Relaxed point defects in MgCr9Te10 (P-3m1)

Each is one defect in a periodic cell, named by the atoms that it adds and removes. Nearby atoms may have rearranged, and its site needn't be the most stable one. Unless it was free, the lattice is the bulk crystal's, which may come from another functional.

One interstitial H atom (Cr27HMg3Te30, net moment 107 μB), relaxed in r2SCAN with the lattice free:
61
Lattice="6.2264 3.5192 -0.0355 -0.0655 7.1518 0.0355 -0.272 0.1569 32.2981" pbc="T T T"
Te 0.151 2.292 1.578
Te 2.178 5.909 1.8
Te 4.193 9.398 1.8
Cr 4.473 6.91 3.204
Cr 2.051 3.508 3.318
Cr -0.018 7.19 3.354
H 3.603 7.413 4.526
Te 4.084 4.667 4.898
Te -0.005 4.85 4.933
Te 1.69 1.403 5.138
Cr 3.91 7.235 6.242
Cr 6.001 3.614 6.59
Cr 1.865 3.716 6.625
Te 3.947 2.425 8.096
Te 1.868 6.089 8.131
Te 5.926 6.071 8.153
Cr 1.819 3.707 9.741
Cr 5.985 3.658 9.706
Cr 3.895 7.244 9.73
Te 1.851 1.31 11.319
Te 3.902 4.867 11.331
Te 5.957 8.426 11.331
Cr 1.835 3.691 12.942
Cr 6.007 3.653 12.907
Cr 3.88 7.253 12.933
Te 3.939 2.478 14.512
Te 5.989 6.035 14.52
Te 1.818 6.069 14.548
Cr 6.021 3.644 16.107
Cr 1.849 3.683 16.142
Cr 3.907 7.237 16.142
Te 1.884 1.291 17.734
Te 3.936 4.848 17.737
Te 5.991 8.407 17.737
Cr 6.044 3.633 19.312
Cr 1.871 3.669 19.347
Cr 3.923 7.228 19.346
Te 3.976 2.455 20.922
Te 6.026 6.013 20.921
Te 1.856 6.049 20.957
Cr 1.886 3.659 22.549
Cr 3.94 7.218 22.553
Cr -0.231 7.257 22.585
Te 3.972 4.824 24.138
Te -0.198 4.868 24.174
Te 1.853 8.422 24.172
Cr 3.961 7.206 25.749
Cr 1.9 3.65 25.751
Cr -0.217 7.249 25.787
Te -0.169 2.476 27.367
Te 1.891 6.03 27.357
Te 3.944 9.586 27.357
Cr 1.925 3.644 28.965
Cr -0.199 7.231 29
Cr 3.951 7.212 28.975
Te 4.004 4.809 30.537
Te -0.168 4.848 30.572
Te 1.875 8.41 30.57
Mg 1.988 3.691 32.292
Mg -0.208 7.152 32.327
Mg 3.942 7.217 32.268
